Relaxed structures: Ibam SiS2(010) on Fm-3m CsF(100)

5 cells of SiS2(010) on 9 of CsF(100), with [201] along [011]; the film is strained by +2.2% and +1.2% in the plane and −2.0% along its normal. The learned potential PET-MAD placed the film on the substrate, for up to three pairs of terminations. DFT then relaxed up to 6 Å on each side of the interface, with the rest of the substrate held and the rest of the film rigid, and the same atoms of each slab alone.

The interface (63 Cs, 63 F, 80 S and 40 Si atoms), relaxed in r2SCAN+rVV10:
246
Lattice="12.6233 0 0 0 12.6233 0 0 0 51.2" pbc="T T F"
Cs 4.205 0.002 6.705
Cs 8.413 0.002 6.705
Cs 12.621 0.002 6.705
Cs 4.205 4.209 6.705
Cs 8.413 4.209 6.705
Cs 12.621 4.209 6.705
Cs 4.205 8.417 6.705
Cs 8.413 8.417 6.705
Cs 12.621 8.417 6.705
F 2.099 2.104 6.816
F 6.307 2.104 6.816
F 10.514 2.104 6.816
F 2.099 6.312 6.816
F 6.307 6.312 6.816
F 10.514 6.312 6.816
F 2.099 10.52 6.816
F 6.307 10.52 6.816
F 10.514 10.52 6.816
F -0.001 0.008 9.649
F 4.207 0.008 9.649
F 8.414 0.008 9.649
F -0.001 4.216 9.649
F 4.207 4.216 9.649
F 8.414 4.216 9.649
F -0.001 8.424 9.649
F 4.207 8.424 9.649
F 8.414 8.424 9.649
Cs 2.111 2.112 9.719
Cs 6.319 2.112 9.719
Cs 10.526 2.112 9.719
Cs 2.111 6.32 9.719
Cs 6.319 6.32 9.719
Cs 10.526 6.32 9.719
Cs 2.111 10.527 9.719
Cs 6.319 10.527 9.719
Cs 10.526 10.527 9.719
Cs 0 0 12.708
Cs 4.208 0 12.708
Cs 8.415 0 12.708
F 2.104 2.104 12.708
F 6.312 2.104 12.708
F 10.519 2.104 12.708
Cs 0 4.208 12.708
Cs 4.208 4.208 12.708
Cs 8.415 4.208 12.708
F 2.104 6.312 12.708
F 6.312 6.312 12.708
F 10.519 6.312 12.708
Cs 0 8.415 12.708
Cs 4.208 8.415 12.708
Cs 8.415 8.415 12.708
F 2.104 10.519 12.708
F 6.312 10.519 12.708
F 10.519 10.519 12.708
F 0 0 15.684
F 4.208 0 15.684
F 8.415 0 15.684
Cs 2.104 2.104 15.684
Cs 6.312 2.104 15.684
Cs 10.519 2.104 15.684
F 0 4.208 15.684
F 4.208 4.208 15.684
F 8.415 4.208 15.684
Cs 2.104 6.312 15.684
Cs 6.312 6.312 15.684
Cs 10.519 6.312 15.684
F 0 8.415 15.684
F 4.208 8.415 15.684
F 8.415 8.415 15.684
Cs 2.104 10.519 15.684
Cs 6.312 10.519 15.684
Cs 10.519 10.519 15.684
Cs 0 0 18.659
Cs 4.208 0 18.659
Cs 8.415 0 18.659
F 2.104 2.104 18.659
F 6.312 2.104 18.659
F 10.519 2.104 18.659
Cs 0 4.208 18.659
Cs 4.208 4.208 18.659
Cs 8.415 4.208 18.659
F 2.104 6.312 18.659
F 6.312 6.312 18.659
F 10.519 6.312 18.659
Cs 0 8.415 18.659
Cs 4.208 8.415 18.659
Cs 8.415 8.415 18.659
F 2.104 10.519 18.659
F 6.312 10.519 18.659
F 10.519 10.519 18.659
Cs 2.104 2.107 21.649
Cs 6.329 6.299 21.646
F 4.221 8.414 21.644
Cs 2.105 10.514 21.642
Cs 6.329 10.522 21.642
F 4.215 12.619 21.65
F 8.429 0.001 21.68
Cs 6.322 2.106 21.655
Cs 10.537 2.103 21.658
F 0.01 4.214 21.702
F 4.218 4.202 21.701
F 8.427 4.196 21.7
Cs 2.116 6.3 21.655
Cs 10.524 6.306 21.658
F 0.01 8.406 21.679
F 8.421 8.414 21.691
Cs 10.53 10.515 21.653
F 0.012 12.617 21.698
Cs 8.428 0.016 24.631
F 2.109 2.107 24.559
F 6.325 2.094 24.588
F 10.561 2.093 24.578
F 2.138 6.299 24.588
F 6.344 6.288 24.557
F 10.522 6.305 24.582
Cs 0.032 8.381 24.633
Cs 4.253 8.403 24.57
F 2.121 10.495 24.571
F 6.334 10.528 24.57
F 10.54 10.508 24.572
Cs 4.198 12.619 24.58
Cs 0.022 4.199 24.676
Cs 4.232 4.196 24.668
Cs 8.439 4.201 24.669
Cs 8.441 8.431 24.65
Cs 0.01 12.59 24.663
S 9.695 2.144 27.989
S 6.434 3.704 28.044
S 2.184 4.702 28.03
S 11.545 6.264 27.999
S 1.454 1.149 28.081
S 7.19 7.256 28.1
S 12.32 9.804 28.105
S 8.949 11.227 28.096
S 3.866 8.74 28.213
S 4.769 12.29 28.209
Si 9.336 0.405 29.189
Si 1.797 2.945 29.192
Si 8.088 2.928 29.168
Si 0.537 5.475 29.164
Si 6.833 5.459 29.204
Si 11.92 8.004 29.195
Si 10.632 10.518 29.211
Si 3.076 0.429 29.275
Si 5.559 7.979 29.281
Si 4.318 10.516 29.317
S 7.686 1.168 30.322
S 0.101 3.691 30.272
S 8.528 4.708 30.28
S 0.947 7.232 30.321
S 10.238 8.722 30.313
S 11.022 12.317 30.307
S 3.452 2.238 30.359
S 5.176 6.172 30.365
S 5.994 9.749 30.409
S 2.642 11.285 30.407
S 0.943 0.939 32.789
S 10.215 2.419 32.791
S 5.992 3.464 32.789
S 2.641 4.943 32.791
S 11.042 5.989 32.789
S 7.69 7.468 32.791
S 3.468 8.514 32.789
S 0.117 9.992 32.791
S 8.517 11.038 32.789
S 5.166 12.517 32.791
Si 5.579 1.679 33.897
Si 11.893 1.679 33.897
Si 4.319 4.204 33.897
Si 10.628 4.203 33.897
Si 3.054 6.728 33.897
Si 9.368 6.728 33.897
Si 1.794 9.253 33.897
Si 8.103 9.253 33.897
Si 0.529 11.777 33.897
Si 6.843 11.778 33.897
S 7.255 0.94 35.002
S 3.904 2.42 35.005
S 12.305 3.465 35.002
S 8.953 4.945 35.005
S 4.731 5.99 35.002
S 1.379 7.47 35.005
S 9.78 8.514 35.002
S 6.428 9.994 35.005
S 2.206 11.039 35.002
S 11.477 12.519 35.005
S 1.379 1.156 37.442
S 9.779 2.202 37.44
S 6.428 3.681 37.442
S 2.205 4.726 37.44
S 11.477 6.205 37.442
S 7.255 7.251 37.44
S 3.904 8.73 37.442
S 12.304 9.776 37.44
S 8.953 11.255 37.442
S 4.73 12.3 37.44
Si 3.056 0.417 38.548
Si 9.366 0.416 38.548
Si 1.792 2.941 38.548
Si 8.105 2.942 38.548
Si 0.531 5.466 38.548
Si 6.841 5.466 38.548
Si 5.581 7.991 38.548
Si 11.89 7.99 38.548
Si 4.316 10.515 38.548
Si 10.63 10.515 38.548
S 7.691 1.158 39.655
S 3.468 2.203 39.653
S 0.117 3.683 39.655
S 8.518 4.728 39.653
S 5.166 6.207 39.655
S 0.944 7.252 39.653
S 10.215 8.732 39.655
S 5.993 9.777 39.653
S 2.641 11.257 39.655
S 11.043 12.301 39.653
S 0.928 0.939 42.173
S 10.223 2.43 42.173
S 5.977 3.463 42.173
S 2.649 4.954 42.173
S 11.026 5.988 42.173
S 7.698 7.479 42.173
S 3.453 8.513 42.173
S 0.124 10.004 42.173
S 8.502 11.037 42.173
S 5.173 12.528 42.173
Si 5.574 1.684 43.298
Si 11.885 1.683 43.296
Si 4.311 4.208 43.296
Si 10.624 4.209 43.298
Si 3.05 6.733 43.298
Si 9.361 6.733 43.296
Si 1.787 9.258 43.296
Si 8.099 9.258 43.298
Si 0.525 11.783 43.298
Si 6.836 11.782 43.296
S 7.224 0.931 44.435
S 3.918 2.435 44.43
S 12.274 3.456 44.435
S 8.967 4.96 44.43
S 4.699 5.98 44.435
S 1.393 7.484 44.43
S 9.749 8.505 44.435
S 6.443 10.009 44.43
S 2.175 11.03 44.435
S 11.492 12.534 44.43

The strained slab of Ibam SiS2(010) alone (80 S and 40 Si atoms), relaxed in r2SCAN+rVV10:
120
Lattice="12.6233 0 0 0 12.6233 0 0 0 30.24" pbc="T T F"
S 1.399 1.172 6.91
S 9.75 2.191 6.904
S 6.448 3.696 6.909
S 2.176 4.715 6.904
S 11.498 6.221 6.909
S 7.226 7.24 6.904
S 3.924 8.746 6.91
S 12.275 9.765 6.904
S 8.972 11.27 6.909
S 4.701 12.289 6.905
Si 3.052 0.42 8.045
Si 9.364 0.419 8.045
Si 1.791 2.944 8.045
Si 8.102 2.944 8.044
Si 0.528 5.469 8.044
Si 6.839 5.468 8.046
Si 5.578 7.994 8.045
Si 11.889 7.993 8.046
Si 4.315 10.518 8.046
Si 10.626 10.518 8.044
S 7.701 1.166 9.168
S 3.455 2.199 9.168
S 0.128 3.691 9.169
S 8.504 4.723 9.168
S 5.177 6.216 9.169
S 0.93 7.248 9.168
S 10.226 8.74 9.169
S 5.98 9.773 9.168
S 2.653 11.265 9.17
S 11.028 12.297 9.167
S 0.947 0.937 11.69
S 10.219 2.416 11.693
S 5.996 3.462 11.69
S 2.645 4.941 11.693
S 11.046 5.986 11.69
S 7.694 7.465 11.693
S 3.472 8.511 11.69
S 0.121 9.99 11.693
S 8.521 11.036 11.69
S 5.17 12.515 11.693
Si 5.583 1.676 12.798
Si 11.897 1.677 12.799
Si 4.323 4.201 12.799
Si 10.632 4.201 12.798
Si 3.058 6.726 12.798
Si 9.372 6.726 12.799
Si 1.798 9.251 12.799
Si 8.107 9.25 12.798
Si 0.533 11.775 12.798
Si 6.847 11.775 12.799
S 7.26 0.938 13.904
S 3.908 2.418 13.906
S 12.309 3.463 13.904
S 8.957 4.942 13.906
S 4.735 5.987 13.904
S 1.383 7.467 13.906
S 9.784 8.512 13.904
S 6.432 9.992 13.906
S 2.21 11.037 13.904
S 11.482 12.516 13.906
S 1.383 1.154 16.344
S 9.783 2.199 16.341
S 6.432 3.678 16.344
S 2.209 4.724 16.341
S 11.481 6.203 16.344
S 7.259 7.249 16.341
S 3.908 8.728 16.344
S 12.308 9.773 16.341
S 8.957 11.252 16.344
S 4.734 12.298 16.341
Si 3.06 0.414 17.449
Si 9.37 0.414 17.449
Si 1.796 2.938 17.449
Si 8.11 2.939 17.449
Si 0.536 5.464 17.449
Si 6.845 5.463 17.449
Si 5.585 7.988 17.449
Si 11.894 7.988 17.449
Si 4.32 10.512 17.449
Si 10.634 10.513 17.449
S 7.695 1.155 18.557
S 3.473 2.2 18.555
S 0.121 3.68 18.557
S 8.522 4.725 18.555
S 5.17 6.205 18.557
S 0.948 7.249 18.555
S 10.219 8.729 18.557
S 5.997 9.774 18.555
S 2.645 11.254 18.557
S 11.047 12.299 18.555
S 0.932 0.936 21.075
S 10.227 2.427 21.075
S 5.981 3.461 21.075
S 2.653 4.952 21.075
S 11.03 5.986 21.075
S 7.702 7.476 21.075
S 3.457 8.51 21.075
S 0.128 10.001 21.075
S 8.506 11.035 21.075
S 5.177 12.526 21.075
Si 5.579 1.681 22.199
Si 11.889 1.681 22.198
Si 4.316 4.206 22.198
Si 10.628 4.206 22.199
Si 3.054 6.731 22.199
Si 9.365 6.73 22.198
Si 1.791 9.255 22.198
Si 8.103 9.255 22.199
Si 0.529 11.78 22.199
Si 6.84 11.78 22.198
S 7.228 0.928 23.336
S 3.922 2.432 23.331
S 12.278 3.453 23.336
S 8.972 4.957 23.331
S 4.704 5.978 23.336
S 1.398 7.482 23.331
S 9.753 8.502 23.336
S 6.447 10.006 23.331
S 2.179 11.027 23.336
S 11.496 12.531 23.331
